Relaxed structures from a DFT study of these cases:
- bis(ethylcyclopentadienyl)ruthenium adsorbed on a full inhibitor layer of ethanol (bound by EtOH + OH* → C2H5O* + H2O; 5.4 per nm²) on amorphous Al2O3 with 7.2 OH per nm²
- the reaction O-H* + Ru(EtCp)2 → O-Ru(EtCp)* + EtCpH (Ru(EtCp)2 = bis(ethylcyclopentadienyl)ruthenium) at a full inhibitor layer of ethanol (bound by EtOH + OH* → C2H5O* + H2O; 5.4 per nm²) on amorphous Al2O3 with 7.2 OH per nm²
- the reaction [C2H5O]* + Ru(EtCp)2 → EtCp* + [C2H5O]Ru(EtCp) (Ru(EtCp)2 = bis(ethylcyclopentadienyl)ruthenium) at a full inhibitor layer of ethanol (bound by EtOH + OH* → C2H5O* + H2O; 5.4 per nm²) on amorphous Al2O3 with 7.2 OH per nm²
- bis(ethylcyclopentadienyl)ruthenium adsorbed on a full inhibitor layer of ethanol (bound by EtOH + OH* → C2H5O* + H2O; 5.4 per nm²), less one molecule per cell, on amorphous Al2O3 with 7.2 OH per nm²
- the reaction [C2H5O]* + Ru(EtCp)2 → EtCp* + [C2H5O]Ru(EtCp) (Ru(EtCp)2 = bis(ethylcyclopentadienyl)ruthenium) at a full inhibitor layer of ethanol (bound by EtOH + OH* → C2H5O* + H2O; 5.4 per nm²), less one molecule per cell, on amorphous Al2O3 with 7.2 OH per nm²
- the reaction O-H* + Ru(EtCp)2 → O-Ru(EtCp)* + EtCpH (Ru(EtCp)2 = bis(ethylcyclopentadienyl)ruthenium) at a full inhibitor layer of ethanol (bound by EtOH + OH* → C2H5O* + H2O; 5.4 per nm²), less one molecule per cell, on amorphous Al2O3 with 7.2 OH per nm²

They can include metastable forms and reference structures, such as a clean host or a free molecule. Learned potentials proposed many of the starting structures, and made any amorphous part.

A slab (Al36C17H42O61Ru), relaxed in r2SCAN+rVV10 with the first 52 atoms held:
157
Lattice="10.3634 0 0 -0.0736 10.699 0 0 0 30" pbc="T T F"
H 0.559 4.656 6
H 9.607 0.713 6.199
H 5.632 10.403 6.731
O 0.467 5.129 6.829
O 9.748 10.666 6.761
H 9.216 6.821 7.071
O 5.081 10.394 7.52
H 5.85 3.325 7.611
H 1.074 0.032 7.696
O 8.667 6.339 7.703
O 9.895 2.857 7.856
O 7.309 9.059 7.923
O 7.394 1.112 8.008
O 5.21 2.731 8.013
O 2.407 3.369 8.13
Al 9.449 4.684 8.081
Al 1.776 5.05 8.104
O 2.843 6.349 8.106
Al 8.641 10.293 8.097
O 1.708 0.529 8.281
Al 1.059 2.227 8.485
Al 5.694 1.061 8.626
O 7.882 4.029 8.639
O 9.609 8.793 8.656
Al 8.473 2.212 8.85
Al 5.698 9.097 8.78
Al 8.071 7.672 8.858
O 3.776 9.044 9.201
Al 3.864 3.176 9.336
O 0.419 4.942 9.326
O 9.387 0.712 9.424
Al 3.141 7.388 9.432
O 4.031 1.361 9.509
O 6.329 7.542 9.528
Al 2.936 10.63 9.5
O 5.972 10.427 9.972
Al 6.879 4.149 10.114
O 0.801 2.328 10.245
O 5.134 4.168 10.174
Al 10.305 8.272 10.16
O 1.593 7.613 10.329
O 9.011 7.104 10.36
O 7.605 2.534 10.503
O 2.728 4.054 10.619
Al 0.226 0.58 10.739
O 4.096 6.629 10.674
Al 0.954 4.024 10.781
O 1.936 10.629 10.955
O 7.274 5.504 11.122
Al 5.875 6.843 11.183
O 9.971 9.604 11.252
Al 4.009 4.947 11.604
Al 5.871 10.115 11.637
Al 8.894 5.917 11.71
O 10.087 4.562 11.968
Al 7.997 1.814 12.097
Al 1.993 7.294 12.085
O 9.709 1.288 12.209
O 6.358 8.455 12.196
O 4.379 10.566 12.491
O 6.858 0.544 12.605
O 2.478 5.655 12.567
O 5.238 5.959 12.613
O 0.3 7.459 12.711
Al 2.549 10.424 12.695
O 4.494 3.585 12.756
Al 10.102 9.161 12.905
O 2.753 8.557 13.06
O 7.586 3.114 13.172
O 2.284 1.485 13.32
O 8.64 5.928 13.511
O 0.9 10.256 13.534
Al 0.345 1.226 13.736
Al 3.51 2.577 13.776
Al 6.004 3.381 13.787
Al 9.724 4.363 13.871
Al 7.079 8.525 13.874
Al 5.39 0.266 14.009
O 8.816 8.673 13.951
Al 2.272 5.452 14.295
Al 5.145 6.172 14.312
O 0.122 2.855 14.364
O 5.056 1.936 14.479
Al 9.953 7.081 14.498
O 0.584 5.531 14.595
O 3.513 6.629 14.846
O 6.475 7.178 14.793
O 6.592 9.982 14.828
O 2.926 3.886 14.893
O 6.039 4.747 14.93
Al 2.852 8.383 14.93
O 3.842 10.062 14.882
O 9.405 0.759 15.007
Al 7.678 5.668 15.121
O 1.021 8.073 15.226
O 8.63 4.157 15.39
Al 9.232 2.489 15.74
H 3.747 10.274 15.822
Al 7.979 10.635 15.76
O 8.829 6.847 15.864
H 1.718 1.023 16.243
H 0.958 8.127 16.191
O 7.568 1.621 16.298
C 2.654 3.597 16.301
H 1.573 3.647 16.439
H 2.978 2.572 16.474
H 4.813 1.487 16.711
O 3.001 8.516 16.718
H 6.5 3.201 17.024
H 4.475 4.522 16.977
H 5.03 8.871 17.025
H 0.556 10.593 17.01
H 3.048 5.562 17.142
C 1.335 0.699 17.215
C 3.409 4.534 17.214
O 8.215 9.539 17.172
C 6.751 2.179 17.327
O 10.054 2.533 17.283
H 4.484 7.261 17.443
C 4.175 8.321 17.458
C 5.485 1.38 17.561
H 5.703 0.319 17.702
H 2.167 0.277 17.784
Ru 8.245 7.285 17.752
H 8.819 4.505 17.87
H 9.057 0.568 18.033
C 0.693 1.855 17.973
H 0.834 5.703 18.018
H 7.349 2.247 18.244
H 3.272 4.201 18.245
H 1.482 2.565 18.272
C 8.708 10.254 18.333
H 4.972 1.738 18.458
H 6.294 5.335 18.488
C 8.538 5.34 18.498
H 9.623 9.753 18.665
C 7.219 5.789 18.818
H 0.298 1.467 18.926
H 0.992 7.224 18.888
C 3.97 8.762 18.896
H 3.667 9.811 18.936
C 0.587 6.208 18.957
C 9.466 6.27 19.078
H 7 0.357 19.288
H 3.188 8.167 19.374
H 4.891 8.657 19.473
C 7.721 10.339 19.479
C 7.316 6.944 19.672
H 7.266 9.372 19.673
C 8.695 7.242 19.825
C 1.225 5.469 20.136
H 2.314 5.478 20.058
H 6.486 7.462 20.124
H 0.89 4.43 20.164
H 9.11 8.071 20.38
H 8.249 10.664 20.38
H 0.953 5.937 21.084

A slab (Al36C15H38O60), relaxed in r2SCAN+rVV10 with the first 52 atoms held:
149
Lattice="10.3634 0 0 -0.0736 10.699 0 0 0 30" pbc="T T F"
H 0.559 4.656 6
H 9.607 0.713 6.199
H 5.632 10.403 6.731
O 0.467 5.129 6.829
O 9.748 10.666 6.761
H 9.216 6.821 7.071
O 5.081 10.394 7.52
H 5.85 3.325 7.611
H 1.074 0.032 7.696
O 8.667 6.339 7.703
O 9.895 2.857 7.856
O 7.309 9.059 7.923
O 7.394 1.112 8.008
O 5.21 2.731 8.013
O 2.407 3.369 8.13
Al 9.449 4.684 8.081
Al 1.776 5.05 8.104
O 2.843 6.349 8.106
Al 8.641 10.293 8.097
O 1.708 0.529 8.281
Al 1.059 2.227 8.485
Al 5.694 1.061 8.626
O 7.882 4.029 8.639
O 9.609 8.793 8.656
Al 8.473 2.212 8.85
Al 5.698 9.097 8.78
Al 8.071 7.672 8.858
O 3.776 9.044 9.201
Al 3.864 3.176 9.336
O 0.419 4.942 9.326
O 9.387 0.712 9.424
Al 3.141 7.388 9.432
O 4.031 1.361 9.509
O 6.329 7.542 9.528
Al 2.936 10.63 9.5
O 5.972 10.427 9.972
Al 6.879 4.149 10.114
O 0.801 2.328 10.245
O 5.134 4.168 10.174
Al 10.305 8.272 10.16
O 1.593 7.613 10.329
O 9.011 7.104 10.36
O 7.605 2.534 10.503
O 2.728 4.054 10.619
Al 0.226 0.58 10.739
O 4.096 6.629 10.674
Al 0.954 4.024 10.781
O 1.936 10.629 10.955
O 7.274 5.504 11.122
Al 5.875 6.843 11.183
O 9.971 9.604 11.252
Al 4.009 4.947 11.604
Al 5.88 10.111 11.63
Al 8.893 5.918 11.699
O 10.074 4.558 11.956
Al 8 1.822 12.096
Al 2.012 7.287 12.083
O 9.71 1.293 12.206
O 6.371 8.457 12.194
O 4.386 10.564 12.469
O 6.862 0.549 12.59
O 2.476 5.643 12.567
O 5.233 5.977 12.629
O 0.311 7.458 12.688
Al 2.557 10.428 12.699
O 4.468 3.597 12.785
Al 10.111 9.162 12.904
O 2.757 8.556 13.065
O 7.571 3.126 13.161
O 2.287 1.487 13.308
O 8.648 5.94 13.504
O 0.903 10.259 13.535
Al 0.35 1.235 13.734
Al 3.499 2.573 13.817
Al 5.991 3.391 13.785
Al 9.722 4.353 13.847
Al 7.09 8.543 13.869
O 8.834 8.627 13.95
Al 5.403 0.283 13.973
Al 2.271 5.42 14.301
Al 5.136 6.195 14.338
O 0.13 2.867 14.355
Al 9.979 7.053 14.433
O 5.071 1.934 14.484
O 0.579 5.522 14.562
O 3.479 6.627 14.839
O 6.527 7.17 14.785
O 6.589 10.006 14.804
O 3.8 10.093 14.843
O 2.879 3.85 14.937
O 6.028 4.757 14.928
Al 2.839 8.38 14.939
O 9.419 0.782 14.993
Al 7.664 5.655 15.09
O 1.01 8.06 15.208
O 8.63 4.179 15.356
Al 9.236 2.518 15.743
H 3.695 10.46 15.729
Al 7.997 10.672 15.752
O 8.895 6.784 15.924
H 2.053 1.563 16.223
H 0.876 8.089 16.165
O 7.602 1.641 16.331
H 8.632 7.657 16.282
C 2.569 3.648 16.366
H 1.534 3.95 16.53
H 5.287 8.671 16.489
H 3.782 1.885 16.604
H 6.045 2.917 16.734
C 2.752 2.209 16.763
H 3.245 4.307 16.915
O 8.37 9.411 16.897
C 4.49 8.211 17.05
C 3.11 8.674 17.083
H 2.849 9.731 17.205
C 6.764 2.305 17.284
O 10.091 2.585 17.256
H 5.448 0.625 17.647
C 4.549 7 17.702
H 7.18 7.914 17.676
H 2.52 2.106 17.824
H 5.414 6.348 17.76
H 7.401 2.983 17.863
C 2.401 7.738 17.933
H 0.408 8.589 17.92
C 7.49 8.938 17.916
H 6.567 9.519 17.938
H 0.494 0.834 18.046
C 6.049 1.349 18.207
H 9.151 1.093 18.342
C 10.115 1.621 18.266
C 3.265 6.714 18.253
C 1.083 8.022 18.579
H 6.752 0.799 18.834
H 0.568 7.086 18.82
H 5.374 1.903 18.862
H 3.014 5.856 18.866
H 8.948 8.242 19.341
C 8.125 8.952 19.287
H 8.508 9.944 19.535
C 0.069 2.256 19.608
H 1.023 2.787 19.568
H 1.794 9.789 19.623
H 9.662 2.983 19.875
C 1.293 8.847 19.857
H 7.381 8.669 20.036
H 0.127 1.5 20.396
H 0.35 9.081 20.354
H 1.928 8.299 20.555

A molecule (C9H14ORu), relaxed in r2SCAN+rVV10:
25
C9H14ORu
C -1.445 1.639 -1.986
C -0.034 1.646 -2.537
O 0.73 0.593 -2.002
H -1.427 1.761 -0.902
H -1.93 0.687 -2.213
H -2.036 2.447 -2.421
H -0.047 1.542 -3.629
H 0.466 2.595 -2.304
Ru 0.776 -0.796 -0.776
C 1.459 -1.975 0.899
C 0.498 -0.99 1.305
C 0.726 0.08 2.322
C -0.013 1.382 2.036
C -0.722 -1.27 0.587
C -0.485 -2.402 -0.265
C 0.863 -2.834 -0.06
H 2.487 -2.009 1.227
H 0.423 -0.306 3.304
H 1.801 0.27 2.387
H 0.29 1.786 1.068
H 0.202 2.126 2.804
H -1.093 1.232 2.014
H -1.65 -0.724 0.671
H -1.195 -2.846 -0.945
H 1.355 -3.637 -0.586
